Relaxed structures: Cs3SO4F

One point defect at a time was put into Cs3SO4F: O vacancy; O interstitial; H interstitial. The perfect cell has 36 atoms. Its lattice was held, and the atoms relaxed.

A neutral O vacancy in Cs3SO4F (P-43m), 36-atom cell, relaxed in r2SCAN:
{"group": "R3m", "cell": {"a": 16.792, "c": 10.283}, "sites": [["Cs", "9b", 0.082, 0.164, 0.1726], ["Cs", "9b", 0.1686, 0.0843, 0.8321], ["Cs", "18c", 0.0844, 0.4165, 0.1627], ["F", "3a", 0, 0, 0.9928], ["F", "9b", 0.1668, 0.3335, 0.3317], ["O", "9b", 0.0045, 0.5022, 0.6417], ["O", "9b", 0.0486, 0.0972, 0.4659], ["O", "9b", 0.2143, 0.4286, 0.7851], ["O", "18c", 0.0495, 0.4524, 0.4472], ["S", "3a", 0, 0, 0.523], ["S", "9b", 0.0021, 0.501, 0.4971]]}

A neutral O vacancy in Cs3SO4F (P-43m), 36-atom cell, relaxed in PBEsol:
{"group": "R3m", "cell": {"a": 16.662, "c": 10.203}, "sites": [["Cs", "9b", 0.0822, 0.1644, 0.1719], ["Cs", "9b", 0.1687, 0.0843, 0.8324], ["Cs", "18c", 0.0845, 0.417, 0.1636], ["F", "3a", 0, 0, 0.9919], ["F", "9b", 0.1668, 0.3336, 0.332], ["O", "9b", 0.0022, 0.5011, 0.6441], ["O", "9b", 0.0492, 0.0985, 0.4627], ["O", "9b", 0.2148, 0.4296, 0.7824], ["O", "18c", 0.0504, 0.4519, 0.4483], ["S", "3a", 0, 0, 0.5206], ["S", "9b", 0.0017, 0.5009, 0.4976]]}

A neutral O interstitial in Cs3SO4F (P-43m), 36-atom cell, spin-polarized, relaxed in r2SCAN:
{"group": "R3m", "cell": {"a": 16.792, "c": 10.283}, "sites": [["Cs", "9b", 0.0901, 0.1802, 0.1394], ["Cs", "9b", 0.165, 0.0825, 0.8246], ["Cs", "18c", 0.0051, 0.2528, 0.5068], ["F", "3a", 0, 0, 0.9893], ["F", "9b", 0.0001, 0.5001, 0.9964], ["O", "3a", 0, 0, 0.248], ["O", "3a", 0, 0, 0.6514], ["O", "9b", 0.0484, 0.0968, 0.4616], ["O", "9b", 0.183, 0.3661, 0.9752], ["O", "9b", 0.2104, 0.4209, 0.7521], ["O", "18c", 0.0514, 0.4534, 0.4754], ["S", "3a", 0, 0, 0.5069], ["S", "9b", 0.169, 0.338, 0.8362]]}

A neutral O interstitial in Cs3SO4F (P-43m), 36-atom cell, spin-polarized, relaxed in PBEsol:
{"group": "R3m", "cell": {"a": 16.662, "c": 10.203}, "sites": [["Cs", "9b", 0.0878, 0.1757, 0.1483], ["Cs", "9b", 0.1671, 0.0835, 0.829], ["Cs", "18c", 0.0022, 0.2517, 0.5021], ["F", "3a", 0, 0, 0.9907], ["F", "9b", 0.0004, 0.5002, 0.9978], ["O", "3a", 0, 0, 0.2605], ["O", "3a", 0, 0, 0.6599], ["O", "9b", 0.0491, 0.0983, 0.4678], ["O", "9b", 0.1754, 0.3508, 0.9771], ["O", "9b", 0.2141, 0.4282, 0.7647], ["O", "18c", 0.0502, 0.4518, 0.4598], ["S", "3a", 0, 0, 0.5135], ["S", "9b", 0.1682, 0.3364, 0.8319]]}

A neutral H interstitial in Cs3SO4F (P-43m), 36-atom cell, spin-polarized, relaxed in r2SCAN:
{"group": "R3m", "cell": {"a": 16.792, "c": 10.283}, "sites": [["Cs", "9b", 0.0865, 0.173, 0.1562], ["Cs", "9b", 0.1666, 0.0833, 0.8303], ["Cs", "18c", 0.0016, 0.2504, 0.5006], ["F", "3a", 0, 0, 0.9963], ["F", "9b", 0.1667, 0.3334, 0.3312], ["H", "3a", 0, 0, 0.272], ["O", "3a", 0, 0, 0.6524], ["O", "9b", 0.0483, 0.0966, 0.4602], ["O", "9b", 0.171, 0.3419, 0.9764], ["O", "9b", 0.2151, 0.4302, 0.776], ["O", "18c", 0.0476, 0.4515, 0.4545], ["S", "3a", 0, 0, 0.5078], ["S", "9b", 0.1679, 0.3359, 0.832]]}

A neutral H interstitial in Cs3SO4F (P-43m), 36-atom cell, spin-polarized, relaxed in PBEsol:
{"group": "R3m", "cell": {"a": 16.662, "c": 10.203}, "sites": [["Cs", "9b", 0.0857, 0.1714, 0.1579], ["Cs", "9b", 0.1669, 0.0834, 0.831], ["Cs", "18c", 0.001, 0.2504, 0.4998], ["F", "3a", 0, 0, 0.9952], ["F", "9b", 0.0002, 0.5001, 0.9979], ["H", "3a", 0, 0, 0.2772], ["O", "3a", 0, 0, 0.6538], ["O", "9b", 0.049, 0.098, 0.459], ["O", "9b", 0.1696, 0.3392, 0.9782], ["O", "9b", 0.2157, 0.4315, 0.7777], ["O", "18c", 0.0484, 0.4509, 0.4522], ["S", "3a", 0, 0, 0.5074], ["S", "9b", 0.1676, 0.3351, 0.8317]]}
